Relaxed surfaces of SrRh2Ga3 (Cmcm)

Miller indices refer to the conventional cell with roughly a = 10.2 Å, b = 7.9 Å, c = 5.7 Å. A slab's termination, or an adsorbate's site, needn't be the most stable one. Unless it was free, the lattice is the bulk crystal's, which may come from another functional.

A (001) slab with CO added as an adsorbate (1 C, 12 Ga, 1 O, 8 Rh and 4 Sr atoms), relaxed in RPBE with the first 17 atoms held:
26
Lattice="6.5259 0 0 -1.676 6.307 0 0 0 26.8973" pbc="T T F"
Rh 0.702 4.36 6.726
Sr 4.081 5.366 7.781
Ga 2.574 0.201 7.885
Ga -0.57 2.582 7.944
Ga 2.096 2.77 7.95
Rh 4.013 1.853 9.214
Rh 0.748 4.483 9.401
Sr 0.767 1.005 10.807
Ga 2.725 3.551 10.765
Ga 5.331 3.755 10.772
Ga 2.263 6.136 10.77
Rh 4.08 1.895 12.155
Rh 0.77 4.412 12.242
Ga 2.587 0.171 13.627
Ga -0.481 2.552 13.625
Ga 2.125 2.756 13.632
Sr 4.083 5.302 13.59
Rh 4.091 1.827 14.979
Rh 0.817 4.435 15.166
Ga 2.717 3.48 16.424
Ga 5.415 3.665 16.432
Ga 2.235 6.094 16.461
Sr 0.73 0.879 17
Rh 4.136 1.894 17.707
C 4.161 1.949 19.585
O 4.184 1.998 20.751

A (001) slab with CO added as an adsorbate (1 C, 12 Ga, 1 O, 8 Rh and 4 Sr atoms), relaxed in RPBE with the first 17 atoms held:
26
Lattice="6.5259 0 0 -1.676 6.307 0 0 0 26.8973" pbc="T T F"
Rh 0.702 4.36 6.726
Sr 4.081 5.366 7.781
Ga 2.574 0.201 7.885
Ga -0.57 2.582 7.944
Ga 2.096 2.77 7.95
Rh 4.013 1.853 9.214
Rh 0.748 4.483 9.401
Sr 0.767 1.005 10.807
Ga 2.725 3.551 10.765
Ga 5.331 3.755 10.772
Ga 2.263 6.136 10.77
Rh 4.08 1.895 12.155
Rh 0.77 4.412 12.242
Ga 2.587 0.171 13.627
Ga -0.481 2.552 13.625
Ga 2.125 2.756 13.632
Sr 4.083 5.302 13.59
Rh 4.07 1.757 15.008
Rh 0.793 4.452 15.15
Ga -0.682 2.993 16.414
Ga 2.402 3.173 16.426
Ga 2.938 0.09 16.635
Rh 4.095 2.063 17.795
Sr 4.518 5.8 18.071
C 4.238 3.024 19.364
O 4.342 3.964 20.107

A (001) slab (12 Ga, 8 Rh and 4 Sr atoms), relaxed in RPBE with the first 17 atoms held:
24
Lattice="6.5259 0 0 -1.676 6.307 0 0 0 26.8973" pbc="T T F"
Rh 0.702 4.36 6.726
Sr 4.081 5.366 7.781
Ga 2.574 0.201 7.885
Ga -0.57 2.582 7.944
Ga 2.096 2.77 7.95
Rh 4.013 1.853 9.214
Rh 0.748 4.483 9.401
Sr 0.767 1.005 10.807
Ga 2.725 3.551 10.765
Ga 5.331 3.755 10.772
Ga 2.263 6.136 10.77
Rh 4.08 1.895 12.155
Rh 0.77 4.412 12.242
Ga 2.587 0.171 13.627
Ga -0.481 2.552 13.625
Ga 2.125 2.756 13.632
Sr 4.083 5.302 13.59
Rh 4.101 1.83 14.995
Rh 0.829 4.456 15.182
Ga 2.738 3.53 16.447
Ga 5.414 3.719 16.449
Ga 2.264 6.111 16.503
Sr 0.754 0.935 16.626
Rh 4.136 1.948 17.674
